Relaxed structures from a DFT study of these cases:
- a single Pt adatom on monolayer WSe2
- a 2-atom Pt cluster on monolayer WSe2
- a 3-atom Pt cluster on monolayer WSe2
- a 4-atom Pt cluster on monolayer WSe2
- a 5-atom Pt cluster on monolayer WSe2
- a 6-atom Pt cluster on monolayer WSe2

They can include metastable forms and reference structures, such as a clean host or a free molecule. Learned potentials proposed many of the starting structures, and made any amorphous part.

A slab (PtSe32W16), relaxed in r2SCAN+rVV10:
49
Lattice="13.1976 0 0 6.5988 11.4295 0 0 0 21.8" pbc="T T F"
Se 8.249 0.947 1.979
Se 4.945 0.955 1.993
Se 11.551 0.955 1.992
Se 6.591 3.807 1.978
Se 9.906 3.807 1.978
Se 4.942 6.662 1.978
Se 8.248 6.667 1.977
Se 11.555 6.662 1.978
Se 14.847 6.663 1.993
Se 6.6 9.533 1.978
Se 9.897 9.533 1.978
Se 13.203 9.527 1.979
Se 16.492 9.527 1.979
Se 1.65 0.991 2.071
Se 3.266 3.79 2.072
Se 13.231 3.79 2.071
W 8.248 2.857 3.637
W 6.599 5.715 3.643
W 9.898 5.715 3.643
W 4.949 8.572 3.637
W 8.248 8.572 3.643
W 11.548 8.572 3.637
W 6.599 0 3.651
W 9.898 0 3.651
W 4.976 2.846 3.67
W 11.521 2.846 3.67
W 13.194 5.743 3.67
W 16.5 5.743 3.67
W 14.847 8.572 3.651
W 9.921 11.412 3.67
W 19.773 11.412 3.67
W 1.649 2.857 3.772
Se 4.962 0.945 5.334
Se 11.535 0.945 5.334
Se 8.248 0.954 5.309
Se 6.63 3.814 5.315
Se 9.867 3.814 5.315
Se 4.968 6.692 5.315
Se 8.249 6.667 5.305
Se 11.529 6.692 5.315
Se 14.847 6.682 5.334
Se 6.587 9.496 5.315
Se 9.91 9.496 5.315
Se 13.197 9.524 5.309
Se 16.498 9.524 5.309
Se 1.65 0.754 5.408
Se 3.472 3.909 5.408
Se 13.025 3.909 5.408
Pt 1.65 2.858 6.539

A slab (PtSe32W16), relaxed in PBEsol:
49
Lattice="13.0828 0 0 6.5414 11.33 0 0 0 21.6103" pbc="T T F"
Se 8.177 0.937 1.939
Se 6.533 3.774 1.937
Se 9.821 3.774 1.938
Se 4.9 6.603 1.937
Se 8.177 6.609 1.938
Se 11.454 6.603 1.937
Se 13.089 9.445 1.939
Se 16.347 9.445 1.939
Se 6.544 9.45 1.938
Se 9.81 9.45 1.937
Se 4.903 0.946 1.951
Se 11.45 0.946 1.951
Se 1.635 0.989 2.033
Se 3.232 3.754 2.033
Se 13.121 3.754 2.033
Se 14.718 6.606 1.951
W 6.541 0 3.62
W 9.812 0 3.619
W 4.932 2.82 3.637
W 8.177 2.832 3.603
W 11.421 2.82 3.637
W 6.541 5.665 3.611
W 9.812 5.665 3.612
W 13.08 5.694 3.637
W 16.356 5.694 3.637
W 4.906 8.498 3.603
W 8.177 8.498 3.612
W 11.447 8.498 3.603
W 14.718 8.498 3.62
W 9.836 11.314 3.637
W 19.601 11.314 3.637
W 1.635 2.832 3.748
Se 4.918 0.937 5.31
Se 8.177 0.947 5.285
Se 11.436 0.937 5.31
Se 6.573 3.78 5.291
Se 9.78 3.78 5.291
Se 4.925 6.635 5.291
Se 8.177 6.609 5.282
Se 11.428 6.635 5.291
Se 14.718 6.622 5.31
Se 6.529 9.412 5.291
Se 9.825 9.412 5.291
Se 13.08 9.44 5.285
Se 16.356 9.44 5.285
Se 1.635 0.734 5.385
Se 3.453 3.882 5.385
Se 12.9 3.882 5.385
Pt 1.636 2.833 6.509

A slab (PtSe32W16), relaxed in rev-vdW-DF2:
49
Lattice="13.2181 0 0 6.609 11.4472 0 0 0 21.8338" pbc="T T F"
Se 8.261 0.948 1.967
Se 4.954 0.956 1.981
Se 11.569 0.956 1.981
Se 6.601 3.813 1.967
Se 9.922 3.814 1.967
Se 4.951 6.671 1.967
Se 8.261 6.678 1.968
Se 11.572 6.671 1.967
Se 14.87 6.674 1.981
Se 6.612 9.547 1.967
Se 9.911 9.547 1.967
Se 13.223 9.542 1.967
Se 16.517 9.542 1.968
Se 1.652 0.996 2.064
Se 3.268 3.794 2.064
Se 13.255 3.794 2.064
W 8.261 2.862 3.641
W 6.609 5.723 3.649
W 9.914 5.723 3.65
W 4.957 8.585 3.641
W 8.261 8.586 3.65
W 11.566 8.585 3.641
W 6.609 0 3.656
W 9.913 0 3.656
W 4.984 2.849 3.675
W 11.539 2.849 3.675
W 13.215 5.753 3.675
W 16.525 5.753 3.675
W 14.87 8.586 3.656
W 9.938 11.43 3.675
W 19.803 11.43 3.675
W 1.652 2.862 3.787
Se 8.261 0.956 5.33
Se 6.641 3.819 5.337
Se 9.881 3.819 5.337
Se 4.976 6.704 5.337
Se 8.261 6.677 5.327
Se 11.547 6.704 5.337
Se 6.596 9.51 5.337
Se 9.927 9.51 5.337
Se 13.216 9.538 5.331
Se 16.524 9.539 5.33
Se 1.652 0.745 5.43
Se 4.97 0.946 5.355
Se 11.553 0.946 5.355
Se 3.486 3.921 5.43
Se 13.037 3.921 5.43
Se 14.87 6.692 5.356
Pt 1.652 2.862 6.577

A slab (Pt2Se32W16), relaxed in r2SCAN+rVV10:
50
Lattice="13.1976 0 0 6.5988 11.4295 0 0 0 21.8" pbc="T T F"
Se 1.643 0.949 1.995
Se 4.956 0.949 1.994
Se 3.299 3.804 1.991
Se 6.602 3.803 1.984
Se 9.898 3.81 1.996
Se 13.195 3.803 1.984
Se 4.952 6.654 1.97
Se 8.251 6.672 1.986
Se 11.546 6.671 1.986
Se 14.844 6.653 1.969
Se 6.608 9.537 1.985
Se 9.898 9.525 1.988
Se 13.187 9.537 1.984
Se 8.269 0.947 2.052
Se 11.527 0.947 2.052
Se 16.497 9.547 2.072
W 3.299 5.716 3.649
W 6.596 5.709 3.644
W 13.201 5.71 3.644
W 3.3 0 3.654
W 9.899 0.034 3.738
W 4.952 2.857 3.656
W 8.241 2.882 3.671
W 11.556 2.883 3.671
W 14.844 2.857 3.656
W 9.898 5.719 3.654
W 5.003 8.529 3.654
W 14.793 8.529 3.653
W 8.247 8.578 3.655
W 11.549 8.578 3.655
W 6.611 11.426 3.679
W 13.185 11.426 3.678
Se 1.67 0.956 5.329
Se 4.929 0.956 5.329
Se 3.299 3.811 5.315
Se 6.586 3.829 5.326
Se 9.898 3.827 5.332
Se 13.211 3.83 5.326
Se 4.959 6.643 5.326
Se 14.837 6.643 5.326
Se 8.246 6.668 5.313
Se 11.55 6.668 5.313
Se 16.496 9.357 5.268
Se 6.607 9.516 5.337
Se 9.898 9.523 5.319
Se 13.189 9.516 5.336
Se 8.128 1.04 5.408
Se 11.67 1.042 5.409
Pt 16.501 11.314 6.611
Pt 16.486 8.829 7.496

A slab (Pt2Se32W16), relaxed in r2SCAN+rVV10:
50
Lattice="13.1976 0 0 6.5988 11.4295 0 0 0 21.8" pbc="T T F"
Se 1.65 0.935 1.998
Se 4.945 0.949 1.995
Se 11.552 0.949 1.995
Se 8.248 0.965 1.999
Se 3.309 3.776 1.959
Se 6.605 3.826 2.02
Se 9.892 3.826 2.02
Se 13.188 3.776 1.959
Se 4.986 6.676 2.006
Se 8.249 6.66 2.045
Se 11.512 6.677 2.006
Se 14.847 6.669 1.991
Se 6.607 9.514 2.023
Se 9.89 9.514 2.023
Se 13.174 9.539 1.978
Se 16.52 9.539 1.977
W 1.649 2.856 3.641
W 3.339 5.677 3.608
W 13.157 5.676 3.608
W 14.847 8.626 3.629
W 6.594 0.002 3.656
W 9.903 0.002 3.656
W 4.943 2.851 3.659
W 8.248 2.859 3.678
W 11.554 2.851 3.659
W 6.596 5.719 3.707
W 9.901 5.719 3.707
W 8.248 8.566 3.7
W 11.56 8.575 3.682
W 18.134 8.575 3.681
W 6.596 11.427 3.67
W 9.901 11.427 3.671
Se 14.848 6.686 5.19
Se 8.249 0.946 5.326
Se 1.65 0.963 5.324
Se 4.951 0.953 5.331
Se 11.546 0.953 5.33
Se 3.294 3.81 5.312
Se 6.589 3.796 5.344
Se 9.909 3.796 5.344
Se 13.203 3.81 5.312
Se 6.589 9.53 5.348
Se 9.908 9.531 5.348
Se 13.214 9.535 5.329
Se 16.481 9.534 5.329
Se 4.889 6.68 5.376
Se 8.248 6.667 5.374
Se 11.608 6.68 5.377
Pt 13.542 6.706 7.123
Pt 16.149 6.708 7.125

A slab (Pt2Se32W16, net moment 2 μB), relaxed in r2SCAN+rVV10:
50
Lattice="13.1976 0 0 6.5988 11.4295 0 0 0 21.8" pbc="T T F"
Se 1.651 0.965 1.984
Se 4.947 0.965 1.984
Se 8.253 0.954 1.979
Se 11.544 0.954 1.979
Se 6.597 3.809 1.984
Se 9.899 3.805 1.979
Se 13.198 3.808 1.984
Se 8.239 6.663 1.982
Se 11.557 6.664 1.982
Se 6.59 9.517 1.983
Se 9.898 9.524 1.985
Se 13.206 9.517 1.984
Se 16.498 9.522 1.984
Se 3.299 3.854 2.065
Se 4.91 6.645 2.064
Se 14.886 6.645 2.063
W 3.299 0.004 3.648
W 6.601 0.001 3.64
W 9.899 0 3.649
W 13.196 0.001 3.641
W 8.249 2.857 3.649
W 9.898 5.713 3.64
W 8.245 8.57 3.648
W 11.551 8.57 3.649
W 4.975 2.856 3.667
W 11.548 2.856 3.65
W 14.821 2.855 3.667
W 6.615 5.693 3.664
W 13.181 5.693 3.663
W 14.858 8.596 3.665
W 18.136 8.596 3.666
W 3.299 5.715 3.788
Se 1.639 0.935 5.317
Se 4.96 0.935 5.316
Se 8.25 0.952 5.31
Se 11.548 0.951 5.311
Se 6.617 3.801 5.34
Se 9.898 3.809 5.31
Se 13.18 3.801 5.34
Se 8.269 6.666 5.315
Se 11.527 6.665 5.315
Se 6.609 9.543 5.317
Se 9.898 9.525 5.309
Se 13.189 9.543 5.315
Se 16.496 9.544 5.341
Se 3.299 3.667 5.396
Se 5.078 6.739 5.394
Se 14.717 6.74 5.393
Pt 16.494 5.726 6.781
Pt 16.475 5.803 9.133

A slab (Pt2Se32W16), relaxed in PBEsol:
50
Lattice="13.0828 0 0 6.5414 11.33 0 0 0 21.6103" pbc="T T F"
Se 6.545 3.77 1.945
Se 13.079 3.77 1.945
Se 4.909 6.592 1.928
Se 8.178 6.612 1.946
Se 11.445 6.612 1.946
Se 14.716 6.591 1.927
Se 9.812 9.442 1.947
Se 6.556 9.456 1.94
Se 13.068 9.456 1.94
Se 1.628 0.942 1.954
Se 4.913 0.942 1.954
Se 8.201 0.938 2.015
Se 11.424 0.938 2.015
Se 3.271 3.771 1.953
Se 9.812 3.776 1.957
Se 16.354 9.472 2.035
W 3.271 -0.001 3.62
W 4.91 2.832 3.625
W 14.715 2.832 3.625
W 8.17 2.857 3.641
W 11.454 2.858 3.641
W 6.537 5.66 3.613
W 9.812 5.668 3.622
W 13.087 5.66 3.613
W 16.353 5.668 3.619
W 4.963 8.454 3.615
W 8.176 8.502 3.622
W 11.448 8.502 3.622
W 14.661 8.454 3.614
W 6.554 11.325 3.646
W 13.07 11.325 3.645
W 9.812 0.036 3.715
Se 16.353 9.265 5.231
Se 1.657 0.947 5.305
Se 4.885 0.947 5.304
Se 3.271 3.778 5.292
Se 6.527 3.797 5.304
Se 9.812 3.795 5.31
Se 13.097 3.798 5.304
Se 4.914 6.591 5.304
Se 8.175 6.61 5.29
Se 11.45 6.61 5.29
Se 14.71 6.591 5.304
Se 6.548 9.432 5.311
Se 9.812 9.44 5.294
Se 13.076 9.431 5.311
Se 8.045 1.034 5.387
Se 11.581 1.036 5.388
Pt 16.357 11.216 6.579
Pt 16.343 8.727 7.453

A slab (Pt2Se32W16), relaxed in rev-vdW-DF2:
50
Lattice="13.2181 0 0 6.609 11.4472 0 0 0 21.8338" pbc="T T F"
Se 1.644 0.95 1.983
Se 8.284 0.947 2.047
Se 11.543 0.947 2.047
Se 4.965 0.95 1.983
Se 3.305 3.81 1.979
Se 6.613 3.809 1.972
Se 9.913 3.815 1.985
Se 13.214 3.809 1.972
Se 4.96 6.664 1.957
Se 8.263 6.681 1.975
Se 11.564 6.681 1.974
Se 14.867 6.663 1.957
Se 9.914 9.539 1.977
Se 6.619 9.553 1.972
Se 13.207 9.553 1.972
Se 16.523 9.565 2.069
W 6.606 5.718 3.648
W 13.221 5.718 3.648
W 3.305 -0.001 3.658
W 4.96 2.862 3.661
W 8.253 2.888 3.677
W 11.574 2.888 3.677
W 14.867 2.862 3.66
W 9.914 5.727 3.658
W 16.522 5.726 3.654
W 5.015 8.54 3.659
W 14.812 8.54 3.657
W 8.26 8.591 3.66
W 11.567 8.591 3.66
W 6.623 11.442 3.686
W 13.204 11.442 3.686
W 9.914 0.036 3.756
Se 3.304 3.818 5.336
Se 6.594 3.837 5.348
Se 13.233 3.837 5.348
Se 4.967 6.653 5.348
Se 8.26 6.679 5.334
Se 11.567 6.678 5.334
Se 14.86 6.653 5.348
Se 16.522 9.366 5.285
Se 9.913 9.538 5.34
Se 1.675 0.959 5.35
Se 4.934 0.959 5.35
Se 8.132 1.047 5.432
Se 11.697 1.048 5.433
Se 9.914 3.833 5.353
Se 6.618 9.529 5.359
Se 13.209 9.529 5.359
Pt 16.526 11.337 6.656
Pt 16.513 8.828 7.537

A slab (Pt2Se32W16, net moment 2 μB), relaxed in PBEsol:
50
Lattice="13.0828 0 0 6.5414 11.33 0 0 0 21.6103" pbc="T T F"
Se 8.179 0.945 1.936
Se 11.445 0.945 1.935
Se 1.637 0.957 1.943
Se 4.904 0.957 1.944
Se 6.538 3.778 1.943
Se 9.812 3.774 1.936
Se 13.085 3.778 1.942
Se 8.165 6.605 1.943
Se 11.46 6.605 1.944
Se 6.532 9.434 1.942
Se 9.812 9.442 1.947
Se 13.093 9.433 1.945
Se 16.353 9.439 1.942
Se 3.27 3.827 2.029
Se 4.862 6.584 2.029
Se 14.762 6.583 2.03
W 3.271 0.005 3.617
W 6.544 0.001 3.607
W 9.812 0.001 3.613
W 13.081 0.001 3.607
W 4.934 2.832 3.635
W 8.177 2.832 3.613
W 11.447 2.832 3.613
W 14.689 2.832 3.633
W 6.557 5.641 3.633
W 13.068 5.641 3.634
W 9.812 5.662 3.607
W 8.173 8.495 3.616
W 11.451 8.495 3.617
W 14.732 8.521 3.635
W 17.975 8.524 3.633
W 3.271 5.665 3.764
Se 1.623 0.926 5.291
Se 4.918 0.926 5.292
Se 8.178 0.945 5.284
Se 11.445 0.945 5.283
Se 6.562 3.765 5.318
Se 9.812 3.775 5.284
Se 13.061 3.765 5.316
Se 8.199 6.607 5.291
Se 11.426 6.607 5.292
Se 9.812 9.441 5.285
Se 6.551 9.461 5.291
Se 13.074 9.461 5.292
Se 16.353 9.466 5.317
Se 3.269 3.618 5.376
Se 5.046 6.69 5.376
Se 14.581 6.687 5.381
Pt 3.279 5.666 6.735
Pt 3.342 5.684 9.083

A slab (Pt2Se32W16, net moment 2 μB), relaxed in rev-vdW-DF2:
50
Lattice="13.2181 0 0 6.609 11.4472 0 0 0 21.8338" pbc="T T F"
Se 1.654 0.965 1.974
Se 4.955 0.965 1.974
Se 8.264 0.955 1.967
Se 11.564 0.955 1.967
Se 6.608 3.816 1.972
Se 9.914 3.812 1.967
Se 13.219 3.815 1.972
Se 8.251 6.674 1.972
Se 11.576 6.673 1.972
Se 6.6 9.533 1.973
Se 9.913 9.54 1.977
Se 13.227 9.532 1.973
Se 16.523 9.538 1.972
Se 3.304 3.862 2.057
Se 4.917 6.655 2.056
Se 14.91 6.654 2.056
W 6.611 0.001 3.646
W 13.216 0.001 3.647
W 9.914 5.721 3.646
W 3.304 0.005 3.655
W 9.914 0 3.653
W 4.985 2.861 3.671
W 8.262 2.861 3.653
W 11.565 2.861 3.653
W 14.842 2.86 3.672
W 6.626 5.699 3.67
W 13.201 5.699 3.67
W 8.257 8.583 3.655
W 11.57 8.583 3.654
W 14.883 8.611 3.671
W 18.162 8.611 3.671
W 3.305 5.724 3.797
Se 1.641 0.937 5.339
Se 4.969 0.937 5.338
Se 8.263 0.955 5.331
Se 11.564 0.954 5.332
Se 9.913 3.814 5.331
Se 8.282 6.675 5.338
Se 11.545 6.676 5.338
Se 9.914 9.539 5.332
Se 6.618 9.558 5.339
Se 13.209 9.558 5.338
Se 3.305 3.666 5.419
Se 6.629 3.804 5.362
Se 13.199 3.805 5.362
Se 5.091 6.753 5.416
Se 14.736 6.753 5.418
Se 16.522 9.561 5.363
Pt 16.523 5.733 6.82
Pt 16.522 5.805 9.187

A slab (Pt3Se32W16, net moment 2 μB), relaxed in r2SCAN+rVV10:
51
Lattice="13.1976 0 0 6.5988 11.4295 0 0 0 21.8" pbc="T T F"
Se 4.944 0.949 1.986
Se 8.255 0.948 2.022
Se 11.556 0.946 1.994
Se 1.647 0.954 2
Se 3.288 3.814 1.994
Se 6.591 3.814 2.007
Se 9.904 3.806 2.021
Se 13.203 3.809 1.998
Se 4.941 6.676 1.995
Se 8.249 6.673 1.986
Se 11.556 6.669 1.994
Se 14.847 6.668 2.008
Se 6.596 9.524 2.001
Se 9.9 9.522 1.995
Se 13.201 9.517 1.994
Se 16.502 9.519 1.999
W 3.3 -0.001 3.658
W 4.925 2.849 3.655
W 11.573 2.844 3.665
W 1.65 2.86 3.667
W 8.243 2.861 3.674
W 3.302 5.714 3.668
W 6.595 5.74 3.656
W 9.901 5.734 3.66
W 13.195 5.712 3.668
W 4.947 8.571 3.67
W 8.25 8.571 3.659
W 11.552 8.57 3.662
W 14.849 8.576 3.669
W 6.601 11.428 3.667
W 13.182 11.418 3.66
W 16.521 11.414 3.667
Se 1.655 0.949 5.329
Se 4.947 0.949 5.333
Se 8.236 0.921 5.325
Se 11.558 0.948 5.341
Se 3.296 3.81 5.338
Se 6.549 3.838 5.295
Se 9.92 3.835 5.325
Se 13.203 3.809 5.338
Se 4.948 6.668 5.339
Se 8.251 6.67 5.334
Se 11.548 6.672 5.332
Se 14.847 6.667 5.331
Se 6.606 9.522 5.33
Se 9.899 9.524 5.325
Se 13.193 9.522 5.333
Se 16.5 9.52 5.34
Pt 7.581 1.771 7.406
Pt 8.855 3.977 7.405
Pt 6.324 3.967 7.803

A slab (Pt3Se32W16, net moment 2 μB), relaxed in r2SCAN+rVV10:
51
Lattice="13.1976 0 0 6.5988 11.4295 0 0 0 21.8" pbc="T T F"
Se 8.244 0.95 2.022
Se 1.66 0.957 1.995
Se 4.942 0.954 1.998
Se 11.554 0.956 2.009
Se 3.301 3.809 2.008
Se 6.591 3.811 1.995
Se 9.897 3.814 1.988
Se 13.206 3.816 1.995
Se 4.947 6.66 1.994
Se 8.246 6.665 1.996
Se 11.55 6.668 2
Se 14.845 6.662 1.997
Se 6.602 9.522 1.987
Se 9.9 9.526 2
Se 13.188 9.519 1.993
Se 16.492 9.521 2.021
W 3.3 0.003 3.668
W 9.904 0.002 3.677
W 4.952 2.854 3.67
W 8.246 2.877 3.662
W 11.553 2.883 3.657
W 14.845 2.856 3.669
W 6.595 5.712 3.662
W 9.897 5.714 3.659
W 13.2 5.714 3.667
W 16.496 5.719 3.668
W 4.964 8.561 3.661
W 8.247 8.572 3.658
W 11.546 8.571 3.667
W 14.823 8.557 3.663
W 6.623 11.421 3.656
W 13.172 11.416 3.663
Se 1.653 0.952 5.338
Se 4.944 0.95 5.338
Se 8.224 0.978 5.325
Se 11.597 0.981 5.296
Se 3.3 3.811 5.331
Se 6.599 3.816 5.334
Se 9.896 3.813 5.334
Se 13.2 3.814 5.338
Se 4.953 6.665 5.333
Se 8.249 6.668 5.324
Se 11.543 6.664 5.328
Se 14.844 6.663 5.337
Se 6.6 9.521 5.333
Se 9.893 9.521 5.329
Se 13.188 9.52 5.339
Se 16.507 9.491 5.326
Pt 9.286 1.107 7.404
Pt 17.141 10.32 7.416
Pt 11.816 1.08 7.807

A slab (Pt3Se32W16), relaxed in r2SCAN+rVV10:
51
Lattice="13.1976 0 0 6.5988 11.4295 0 0 0 21.8" pbc="T T F"
Se 1.65 0.951 2.007
Se 4.948 0.952 2.01
Se 8.241 0.959 1.996
Se 11.556 0.959 1.995
Se 3.297 3.799 1.998
Se 6.601 3.8 1.996
Se 9.899 3.81 2.006
Se 13.2 3.809 2.004
Se 4.952 6.657 2.009
Se 8.258 6.671 1.995
Se 11.549 6.669 2.004
Se 14.838 6.662 1.984
Se 6.611 9.531 1.986
Se 9.898 9.526 2.007
Se 13.187 9.528 1.998
Se 16.49 9.532 2.009
W 4.971 8.585 3.649
W 3.298 -0.001 3.673
W 9.898 0.03 3.657
W 1.651 2.856 3.67
W 4.949 2.861 3.671
W 8.245 2.855 3.669
W 11.552 2.857 3.667
W 6.625 5.699 3.657
W 9.899 5.718 3.667
W 13.201 5.717 3.666
W 16.472 5.704 3.656
W 8.243 8.574 3.668
W 11.547 8.574 3.67
W 14.826 8.556 3.656
W 6.598 11.424 3.668
W 13.201 11.428 3.671
Se 1.646 0.95 5.336
Se 4.95 0.953 5.335
Se 8.249 0.955 5.337
Se 11.55 0.954 5.335
Se 3.297 3.813 5.337
Se 6.601 3.809 5.337
Se 9.9 3.811 5.331
Se 13.198 3.812 5.333
Se 4.954 6.657 5.283
Se 8.251 6.668 5.335
Se 11.55 6.666 5.333
Se 14.846 6.667 5.338
Se 6.593 9.521 5.34
Se 9.894 9.522 5.336
Se 13.2 9.521 5.337
Se 16.49 9.534 5.283
Pt 4.77 7.06 7.607
Pt 16.748 9.173 7.607
Pt 17.373 8.125 9.741

A slab (Pt3Se32W16, net moment 2 μB), relaxed in PBEsol:
51
Lattice="13.0828 0 0 6.5414 11.33 0 0 0 21.6103" pbc="T T F"
Se 4.899 0.937 1.94
Se 6.53 3.784 1.949
Se 8.179 6.619 1.94
Se 1.632 0.946 1.966
Se 8.188 0.93 1.974
Se 11.454 0.94 1.967
Se 3.254 3.783 1.953
Se 9.829 3.774 1.974
Se 13.085 3.773 1.967
Se 4.893 6.621 1.954
Se 11.458 6.611 1.952
Se 14.718 6.61 1.971
Se 6.538 9.443 1.966
Se 9.813 9.441 1.955
Se 13.087 9.431 1.952
Se 16.358 9.441 1.967
W 1.636 2.834 3.641
W 4.884 2.824 3.613
W 8.169 2.837 3.617
W 11.469 2.82 3.647
W 3.274 5.663 3.638
W 6.538 5.688 3.614
W 9.813 5.684 3.621
W 13.079 5.662 3.639
W 4.905 8.496 3.642
W 8.18 8.495 3.628
W 11.45 8.496 3.628
W 14.719 8.502 3.64
W 6.544 11.328 3.642
W 9.816 11.329 3.628
W 13.067 11.32 3.622
W 16.375 11.318 3.647
Se 1.645 0.94 5.309
Se 8.148 0.928 5.298
Se 11.46 0.937 5.327
Se 4.917 0.95 5.311
Se 3.279 3.776 5.315
Se 6.5 3.8 5.26
Se 9.812 3.809 5.298
Se 13.091 3.779 5.32
Se 4.91 6.602 5.316
Se 8.178 6.596 5.312
Se 11.444 6.614 5.306
Se 14.718 6.609 5.309
Se 6.55 9.435 5.31
Se 9.814 9.441 5.302
Se 13.076 9.442 5.306
Se 16.356 9.433 5.321
Pt 7.281 1.88 7.276
Pt 8.554 4.085 7.276
Pt 6.035 4.069 7.705

A slab (Pt3Se32W16, net moment 2 μB), relaxed in rev-vdW-DF2:
51
Lattice="13.2181 0 0 6.609 11.4472 0 0 0 21.8338" pbc="T T F"
Se 11.574 0.949 1.982
Se 1.651 0.956 1.989
Se 4.953 0.951 1.976
Se 8.267 0.95 2.012
Se 3.294 3.819 1.984
Se 6.603 3.819 1.998
Se 9.919 3.813 2.012
Se 13.224 3.815 1.987
Se 4.949 6.686 1.985
Se 8.262 6.682 1.976
Se 11.572 6.679 1.982
Se 14.87 6.678 1.997
Se 6.606 9.539 1.99
Se 9.916 9.538 1.984
Se 13.22 9.533 1.982
Se 16.527 9.535 1.988
W 3.306 -0.001 3.664
W 11.592 2.847 3.671
W 4.933 2.853 3.662
W 8.255 2.865 3.684
W 14.87 2.864 3.674
W 3.307 5.722 3.674
W 6.605 5.748 3.662
W 9.915 5.744 3.666
W 13.214 5.72 3.673
W 8.263 8.585 3.664
W 11.569 8.583 3.667
W 14.871 8.59 3.673
W 18.173 8.585 3.675
W 6.612 11.446 3.671
W 13.201 11.436 3.666
W 16.548 11.432 3.672
Se 8.249 0.921 5.347
Se 6.561 3.843 5.322
Se 9.936 3.843 5.347
Se 9.914 9.539 5.346
Se 1.658 0.95 5.351
Se 11.578 0.948 5.363
Se 4.956 0.951 5.357
Se 3.3 3.816 5.359
Se 13.224 3.815 5.36
Se 4.955 6.68 5.36
Se 8.264 6.68 5.357
Se 11.566 6.683 5.354
Se 14.869 6.678 5.352
Se 6.616 9.537 5.351
Se 13.213 9.536 5.354
Se 16.525 9.534 5.361
Pt 7.575 1.775 7.451
Pt 8.859 3.999 7.45
Pt 6.306 3.99 7.843

A slab (Pt3Se32W16), relaxed in PBEsol:
51
Lattice="13.0828 0 0 6.5414 11.33 0 0 0 21.6103" pbc="T T F"
Se 14.71 6.604 1.944
Se 6.553 9.448 1.946
Se 1.636 0.943 1.967
Se 4.905 0.944 1.97
Se 8.168 0.951 1.955
Se 11.457 0.95 1.954
Se 3.269 3.767 1.958
Se 6.543 3.766 1.955
Se 9.813 3.777 1.964
Se 13.085 3.777 1.963
Se 4.908 6.599 1.971
Se 8.187 6.614 1.954
Se 11.449 6.611 1.963
Se 9.811 9.443 1.967
Se 13.073 9.445 1.958
Se 16.346 9.448 1.971
W 3.269 -0.001 3.641
W 9.813 0.03 3.625
W 1.636 2.831 3.638
W 4.906 2.836 3.638
W 8.174 2.831 3.636
W 11.451 2.832 3.635
W 6.568 5.651 3.625
W 9.813 5.669 3.635
W 13.087 5.668 3.633
W 16.328 5.655 3.626
W 4.928 8.51 3.618
W 8.17 8.5 3.636
W 11.447 8.499 3.638
W 14.697 8.48 3.626
W 6.54 11.323 3.636
W 13.086 11.328 3.638
Se 1.631 0.942 5.311
Se 4.907 0.945 5.31
Se 8.178 0.947 5.312
Se 11.449 0.946 5.311
Se 3.268 3.779 5.313
Se 6.544 3.776 5.312
Se 9.814 3.778 5.306
Se 13.083 3.779 5.309
Se 4.912 6.598 5.261
Se 8.179 6.61 5.311
Se 11.45 6.608 5.309
Se 14.718 6.609 5.317
Se 6.534 9.437 5.319
Se 9.808 9.439 5.311
Se 13.084 9.438 5.313
Se 16.346 9.452 5.262
Pt 4.741 6.994 7.571
Pt 16.604 9.106 7.571
Pt 17.245 8.068 9.7

A slab (Pt3Se32W16, net moment 0.1 μB), relaxed in rev-vdW-DF2:
51
Lattice="13.2181 0 0 6.609 11.4472 0 0 0 21.8338" pbc="T T F"
Se 1.653 0.953 1.997
Se 4.956 0.953 2
Se 8.253 0.961 1.985
Se 11.575 0.961 1.983
Se 3.303 3.805 1.988
Se 6.611 3.805 1.985
Se 9.914 3.816 1.995
Se 13.221 3.816 1.993
Se 4.959 6.668 2
Se 8.272 6.682 1.983
Se 11.567 6.68 1.993
Se 14.862 6.672 1.973
Se 6.62 9.546 1.975
Se 9.913 9.541 1.997
Se 13.208 9.543 1.988
Se 16.516 9.546 2
W 3.303 -0.001 3.679
W 9.914 0.032 3.661
W 1.653 2.86 3.676
W 4.957 2.866 3.676
W 8.258 2.86 3.674
W 11.57 2.861 3.673
W 6.637 5.708 3.661
W 9.915 5.727 3.673
W 13.222 5.726 3.671
W 16.496 5.713 3.663
W 4.98 8.599 3.656
W 8.255 8.587 3.673
W 11.565 8.587 3.676
W 14.848 8.567 3.663
W 6.608 11.441 3.673
W 13.222 11.445 3.676
Se 4.963 6.665 5.304
Se 16.515 9.55 5.304
Se 1.648 0.952 5.358
Se 4.958 0.954 5.357
Se 8.263 0.956 5.359
Se 11.567 0.956 5.357
Se 3.302 3.818 5.359
Se 6.612 3.816 5.359
Se 9.916 3.817 5.352
Se 13.218 3.818 5.355
Se 8.263 6.678 5.357
Se 11.568 6.676 5.355
Se 14.869 6.676 5.362
Se 6.604 9.536 5.364
Se 9.909 9.537 5.358
Se 13.219 9.536 5.359
Pt 4.787 7.064 7.645
Pt 16.772 9.199 7.645
Pt 17.418 8.148 9.794
